Relaxed structures from a DFT study of an O vacancy holding one H in amorphous In-Zn oxide (In:Zn = 2:1)

They can include metastable forms and reference structures, such as a clean host or a free molecule. Learned potentials proposed many of the starting structures, and made any amorphous part.

A periodic cell (HIn48O95Zn24, charge +1), relaxed in HSE06:
168
Lattice="12.9793 0 0 0 12.9793 0 0 0 12.9793" pbc="T T T"
O 10.564 5.143 0.051
In 7.326 1.627 0.298
O 0.532 2.038 0.292
Zn 10.293 3.251 0.407
In 12.537 11.046 0.474
In 4.305 7.578 0.556
In 10.322 8.66 0.553
O 10.938 12.564 0.584
O 4.826 5.571 0.68
O 2.187 6.933 0.663
O 12.052 7.219 0.67
O 9.003 10.491 0.806
Zn 7.655 6.789 0.895
Zn 7.15 9.947 0.859
O 5.244 1.437 0.969
O 8.49 3.108 1.066
O 6.308 8.196 1.083
O 3.948 9.595 1.132
Zn 2.016 0.555 1.227
In 2.8 4.905 1.189
O 7.651 0.153 1.768
Zn 0.614 7.528 1.801
O 11.555 9.757 1.833
In 5.594 12.344 1.761
O 9.301 7.371 1.925
O 0.766 12.063 1.872
In 2.29 10.503 2
In 0.339 2.99 2.071
In 10.855 5.864 2.101
O 11.277 3.653 2.187
In 9.602 12.118 2.233
O 3.495 12.288 2.235
O 1.023 4.935 2.367
O 2.188 1.919 2.634
O 7.226 5.758 2.611
Zn 8.207 4.052 2.7
O 6.431 10.593 2.697
O 3.928 4.074 2.779
In 4.302 2.05 2.862
O 3.975 7.246 2.921
In 5.096 9.05 2.921
In 5.259 5.59 2.955
O 1.143 9.003 3.02
O 9.688 1.021 3.441
O 12.167 6.998 3.386
Zn 12.857 12.648 3.517
O 5.51 0.516 3.654
O 12.727 1.7 3.656
In 11.998 9.325 3.746
In 7.566 0.933 3.89
O 9.571 5.291 3.874
In 8.358 7.105 3.934
O 11.285 11.604 3.86
In 10.883 2.574 4.015
O 3.54 10.12 4.014
O 8.5 11.799 4.046
O 7.421 3.016 4.116
Zn 3.383 12.286 4.142
Zn 2.601 8.189 4.222
In 0.454 5.655 4.324
O 6.469 8.178 4.314
In 7.462 10.118 4.54
O 9.174 8.905 4.749
In 1.529 1.916 4.795
O 1.355 12.762 4.826
O 3.644 2.175 4.952
O 5.349 5.05 5.026
O 11.836 4.238 5.06
O 1.537 4.128 5.288
In 10.017 12.503 5.307
Zn 7.215 4.293 5.512
O 1.447 7.133 5.492
In 3.577 4.161 5.744
O 3.928 8.16 5.843
O 11.977 9.29 5.77
O 10.702 1.454 5.935
In 10.171 5.153 5.947
O 7.669 6.22 5.861
O 7.991 0.602 6.037
In 5.596 6.936 5.981
In 4.05 10.226 6.125
O 6.215 10.635 6.137
O 3.605 12.305 6.056
Zn 4.198 1.213 6.515
Zn 0.042 3.847 6.662
Zn 0.504 8.558 6.659
In 10.096 9.192 6.665
O 10.197 6.995 6.846
In 1.517 12.112 6.812
O 0.775 2.049 6.918
O 8.707 3.929 6.899
Zn 6.665 12.474 6.921
O 1.883 10.035 7
O 9.827 11.303 7.021
Zn 2.766 7.112 7.052
O 3.926 5.589 7.247
Zn 12.042 1.216 7.347
In 9.078 1.932 7.262
O 3.437 2.91 7.468
Zn 8.102 7.062 7.599
O 12.647 12.421 7.715
O 11.694 4.657 7.784
O 5.36 0.649 7.872
O 6.031 7.571 7.895
O 8.426 9.017 7.973
O 0.268 7.402 8.22
In 6.418 9.664 8.188
O 4.371 10.384 8.239
In 11.322 6.651 8.562
O 2.358 12.919 8.64
O 10.772 1.915 8.662
O 6.326 3.654 8.658
O 6.934 11.607 8.693
In 2.07 2.012 8.781
In 4.291 4.267 8.893
Zn 8.047 4.484 8.863
O 3.011 7.803 8.935
In 8.978 11.746 8.858
O 8.171 1.067 8.968
In 2.461 9.798 9.075
O 10.701 8.591 9.235
In 4.32 12.285 9.207
O 8.647 6.33 9.342
In 6.187 1.784 9.514
Zn 1.459 6.689 9.556
In 11.497 3.602 9.668
In 12.543 12.142 9.707
O 0.563 10.305 9.764
In 4.949 7.538 9.868
O 3.822 2.404 10.027
O 0.463 2.643 9.961
O 2.265 4.973 9.97
O 9.283 3.719 10.201
In 8.617 8.566 10.159
O 6.481 8.865 10.216
O 10.508 12.47 10.159
O 4.868 5.57 10.449
O 11.415 5.609 10.406
In 9.521 1.547 10.507
In 12.21 8.947 10.532
H 2.928 5.234 10.629
O 5.461 0.204 10.709
O 8.493 10.692 10.681
O 3.351 10.953 10.654
O 0.575 7.504 11.146
Zn 6.896 11.913 11.204
In 9.361 5.637 11.341
O 3.876 8.325 11.622
O 6.207 2.691 11.684
Zn 1.972 11.783 11.744
O 0.095 12.443 11.659
O 8.323 0.371 11.848
O 10.973 2.294 11.799
In 1.148 3.495 11.755
O 9.435 7.744 11.862
In 4.209 1.717 12.029
In 5.829 4.689 12.043
O 11.296 10.028 12.043
Zn 4.469 10.2 12.142
In 9.744 11.605 12.066
In 12.566 5.773 12.247
Zn 1.925 8.383 12.238
O 7.545 5.68 12.33
O 2.829 0.312 12.509
Zn 12.12 0.936 12.541
O 3.047 3.523 12.627
O 5.986 11.213 12.827
O 1.437 10.145 12.949

A periodic cell (HIn48O95Zn24, charge +1), relaxed in r2SCAN:
168
Lattice="12.9793 0 0 0 12.9793 0 0 0 12.9793" pbc="T T T"
O 10.534 5.082 0.034
In 7.326 1.607 0.217
O 0.572 2.126 0.153
Zn 10.233 3.194 0.376
In 12.559 11.077 0.416
H 1.737 6.417 0.504
In 10.343 8.638 0.501
O 10.974 12.558 0.526
O 12.023 7.152 0.579
In 4.239 7.558 0.638
Zn 7.687 6.817 0.747
O 4.614 5.516 0.849
O 2.015 7.302 0.774
Zn 7.18 9.9 0.801
O 9.051 10.447 0.804
O 5.284 1.351 0.951
Zn 1.939 0.674 1.118
O 8.444 3.091 1.059
O 6.281 8.167 1.068
O 3.97 9.65 1.153
In 2.93 4.239 1.543
O 7.74 0.15 1.707
Zn 0.331 7.919 1.812
O 11.774 9.606 1.765
O 0.799 12.158 1.831
In 5.7 12.323 1.779
O 9.315 7.4 1.908
In 0.184 3.016 1.961
In 2.334 10.613 1.997
In 10.862 5.896 2.09
O 11.172 3.661 2.157
In 9.631 12.094 2.175
O 2.257 2.209 2.315
O 1.091 4.899 2.294
O 3.55 12.496 2.36
O 7.309 5.751 2.543
Zn 8.315 4.107 2.664
O 6.497 10.576 2.659
In 4.29 1.775 2.893
In 5.113 9.068 2.939
In 5.342 5.636 2.964
O 3.976 7.255 2.96
O 4.22 3.896 3.122
O 1.177 9.162 3.118
O 12.233 7.034 3.346
O 9.88 0.901 3.369
Zn 12.855 12.734 3.465
O 12.731 1.762 3.595
O 5.748 0.555 3.709
In 11.994 9.456 3.801
O 11.373 11.56 3.814
In 7.763 0.959 3.856
O 9.678 5.427 3.927
In 8.409 7.151 3.902
In 10.772 2.648 4.037
O 3.573 10.187 4.006
O 8.571 11.789 4.027
Zn 2.567 8.228 4.249
Zn 3.179 12.292 4.222
O 8.276 3.021 4.275
In 0.489 5.634 4.293
O 6.502 8.206 4.31
In 7.488 10.152 4.553
O 9.26 8.969 4.652
O 3.484 1.946 4.895
In 1.353 2.085 4.924
O 1.281 12.859 4.852
O 11.958 4.225 4.983
O 5.66 4.936 4.994
O 1.706 4.224 5.318
In 10.109 12.498 5.285
Zn 7.502 4.388 5.47
In 3.813 4.016 5.568
O 1.405 7.138 5.559
O 3.951 8.138 5.805
O 12.016 9.335 5.818
O 10.725 1.478 5.898
O 7.73 6.346 5.868
O 8.054 0.574 6.019
In 10.402 5.161 5.994
In 5.635 6.878 6.004
In 4.094 10.203 6.109
O 3.535 12.245 6.108
O 6.266 10.665 6.19
Zn 4.173 1.119 6.498
In 10.095 9.158 6.582
Zn 0.49 8.527 6.72
In 1.454 12.057 6.81
O 10.19 7.038 6.877
O 9.888 11.246 6.949
O 0.722 2.265 6.968
O 8.798 4.038 6.985
O 4.096 5.572 7.016
Zn 2.8 6.992 6.989
O 1.876 9.998 6.982
Zn 6.782 12.5 7.013
In 9.073 1.983 7.199
Zn 0.649 4.311 7.17
Zn 12.045 1.374 7.319
O 3.539 2.815 7.399
Zn 8.122 7.092 7.623
O 12.592 12.524 7.648
O 11.775 4.777 7.778
O 5.363 0.61 7.863
O 6.061 7.564 7.937
O 8.454 9.117 8.025
In 6.399 9.662 8.231
O 4.371 10.351 8.226
O 0.063 7.7 8.44
O 10.735 1.933 8.635
In 1.962 2.032 8.695
O 6.164 3.775 8.714
O 1.822 4.871 8.674
In 11.174 6.686 8.674
O 2.277 12.913 8.653
In 4.032 4.356 8.809
In 9.087 11.318 8.842
O 7.009 11.609 8.808
O 8.087 1.217 8.884
Zn 7.954 4.491 8.863
O 2.983 7.71 8.88
In 2.461 9.719 9.039
In 4.252 12.266 9.159
O 8.634 6.348 9.376
Zn 1.381 6.567 9.43
In 6.201 1.855 9.453
O 10.55 8.575 9.471
In 11.469 3.612 9.647
In 12.565 12.234 9.652
O 0.625 10.396 9.784
In 4.903 7.48 9.891
O 0.326 2.542 9.989
O 10.483 12.389 10.082
O 3.261 2.644 10.223
O 9.209 3.706 10.181
In 8.511 8.454 10.297
O 6.39 8.865 10.277
In 9.478 1.483 10.408
In 12.317 8.917 10.413
O 4.529 5.549 10.469
O 11.332 5.581 10.458
O 5.374 0.258 10.63
O 3.382 10.888 10.631
O 8.49 10.565 10.759
O 0.68 7.426 11.101
Zn 6.886 11.903 11.06
In 9.2 5.5 11.41
In 1.489 3.428 11.548
O 6.135 2.655 11.613
O 0.107 12.471 11.623
O 3.865 8.3 11.675
Zn 1.972 11.741 11.655
O 8.282 0.314 11.762
O 10.871 2.248 11.779
In 4.245 1.576 11.99
O 11.338 9.96 12.005
In 9.766 11.58 12.032
In 5.475 4.609 12.068
O 9.102 7.61 12.097
Zn 1.926 8.513 12.107
Zn 4.55 10.159 12.106
In 12.579 5.682 12.18
O 7.282 5.561 12.292
Zn 12.159 1.001 12.401
O 2.838 0.216 12.506
O 3.349 3.471 12.662
O 6.042 11.208 12.764
O 1.466 10.201 12.939

A periodic cell (HIn48O95Zn24, charge +1), relaxed in HSE06:
168
Lattice="12.9793 0 0 0 12.9793 0 0 0 12.9793" pbc="T T T"
O 10.531 5.076 0.04
In 7.313 1.601 0.21
O 0.551 2.126 0.166
Zn 10.229 3.19 0.381
In 12.554 11.069 0.423
H 1.74 6.421 0.487
In 10.339 8.633 0.521
O 10.963 12.533 0.529
O 12.004 7.153 0.572
In 4.24 7.553 0.632
Zn 7.685 6.818 0.75
O 4.614 5.521 0.819
O 2.013 7.298 0.772
Zn 7.171 9.908 0.798
O 9.051 10.449 0.811
O 5.282 1.329 0.938
O 8.436 3.067 1.05
Zn 1.953 0.665 1.114
O 6.273 8.169 1.062
O 3.958 9.634 1.153
In 2.953 4.219 1.531
O 7.735 0.156 1.708
Zn 0.327 7.883 1.823
O 11.774 9.606 1.774
O 0.801 12.148 1.832
In 5.7 12.328 1.777
O 9.319 7.387 1.919
In 0.207 3.023 1.965
In 2.337 10.607 1.981
In 10.855 5.886 2.102
O 11.191 3.653 2.167
In 9.609 12.118 2.164
O 2.287 2.194 2.3
O 1.137 4.869 2.311
O 3.555 12.465 2.351
O 7.295 5.747 2.55
Zn 8.279 4.084 2.651
O 6.476 10.58 2.656
In 4.304 1.777 2.895
O 3.982 7.253 2.946
In 5.108 9.062 2.926
In 5.332 5.638 2.951
O 4.279 3.873 3.057
O 1.183 9.173 3.11
O 12.265 6.969 3.319
O 9.873 0.914 3.376
Zn 12.885 12.76 3.472
O 12.773 1.786 3.609
O 5.753 0.554 3.691
In 12.071 9.536 3.787
O 11.402 11.591 3.844
In 7.761 0.961 3.862
O 9.665 5.433 3.943
In 8.387 7.139 3.901
In 10.815 2.632 4.039
O 3.581 10.17 4.015
O 8.582 11.78 4.014
Zn 3.186 12.271 4.216
O 8.2 3.017 4.263
In 0.497 5.611 4.298
Zn 2.577 8.229 4.258
O 6.483 8.205 4.295
In 7.465 10.157 4.535
O 9.188 8.955 4.661
O 3.502 1.978 4.901
O 1.301 12.878 4.874
In 1.378 2.092 4.952
O 11.941 4.229 4.995
O 5.612 4.965 4.984
O 1.716 4.223 5.322
In 10.096 12.49 5.288
Zn 7.476 4.393 5.46
In 3.811 4.027 5.609
O 1.413 7.132 5.555
O 3.952 8.147 5.82
O 11.996 9.275 5.772
O 10.731 1.462 5.896
O 7.705 6.342 5.871
O 8.082 0.563 6.019
In 10.385 5.165 5.994
In 5.629 6.892 6
In 4.114 10.204 6.113
O 3.552 12.237 6.097
O 6.277 10.66 6.187
Zn 4.163 1.117 6.512
In 10.077 9.14 6.531
Zn 0.483 8.527 6.712
In 1.482 12.073 6.821
O 10.174 7.034 6.889
O 9.924 11.219 6.944
O 0.728 2.274 6.981
O 8.794 4.026 6.971
O 4.116 5.575 7.04
Zn 2.808 6.983 6.997
O 1.868 10.017 6.99
Zn 6.801 12.501 7.024
In 9.086 1.982 7.195
Zn 0.64 4.316 7.195
Zn 12.05 1.367 7.324
O 3.54 2.821 7.412
Zn 8.112 7.096 7.631
O 12.638 12.537 7.68
O 11.757 4.787 7.783
O 5.376 0.605 7.862
O 6.057 7.595 7.92
O 8.472 9.125 8.03
In 6.412 9.671 8.232
O 4.384 10.368 8.225
O 0.046 7.703 8.433
O 10.736 1.934 8.638
O 1.839 4.918 8.649
O 2.327 12.948 8.622
In 1.96 2.045 8.711
O 6.15 3.775 8.743
In 11.174 6.695 8.673
In 4.026 4.362 8.826
In 9.114 11.231 8.837
O 7.058 11.604 8.803
O 8.08 1.286 8.885
Zn 7.956 4.472 8.873
O 2.982 7.742 8.886
In 2.461 9.741 9.029
In 4.261 12.273 9.157
In 6.187 1.859 9.447
O 8.6 6.349 9.391
Zn 1.377 6.596 9.435
O 10.544 8.549 9.517
In 11.451 3.625 9.637
In 12.525 12.181 9.656
O 0.611 10.374 9.78
In 4.896 7.496 9.877
O 0.329 2.607 9.982
O 10.463 12.354 10.069
O 3.253 2.668 10.218
O 9.23 3.715 10.188
In 8.502 8.433 10.318
O 6.394 8.853 10.257
In 9.476 1.476 10.399
In 12.307 8.907 10.435
O 4.559 5.569 10.46
O 11.328 5.588 10.454
O 5.371 0.273 10.618
O 3.37 10.898 10.616
O 8.497 10.542 10.768
O 0.67 7.439 11.108
Zn 6.898 11.914 11.059
In 9.209 5.503 11.414
O 6.113 2.665 11.626
In 1.457 3.438 11.575
O 0.086 12.462 11.608
O 3.869 8.3 11.678
Zn 1.962 11.755 11.65
O 8.284 0.315 11.759
O 10.845 2.215 11.785
In 4.235 1.597 11.985
O 11.338 9.956 12.021
In 9.763 11.561 12.032
In 5.498 4.628 12.051
O 9.099 7.609 12.113
Zn 1.929 8.516 12.117
Zn 4.538 10.161 12.106
In 12.556 5.686 12.183
O 7.304 5.546 12.299
Zn 12.151 0.991 12.407
O 2.826 0.242 12.479
O 3.314 3.471 12.65
O 6.034 11.21 12.758
O 1.463 10.215 12.938
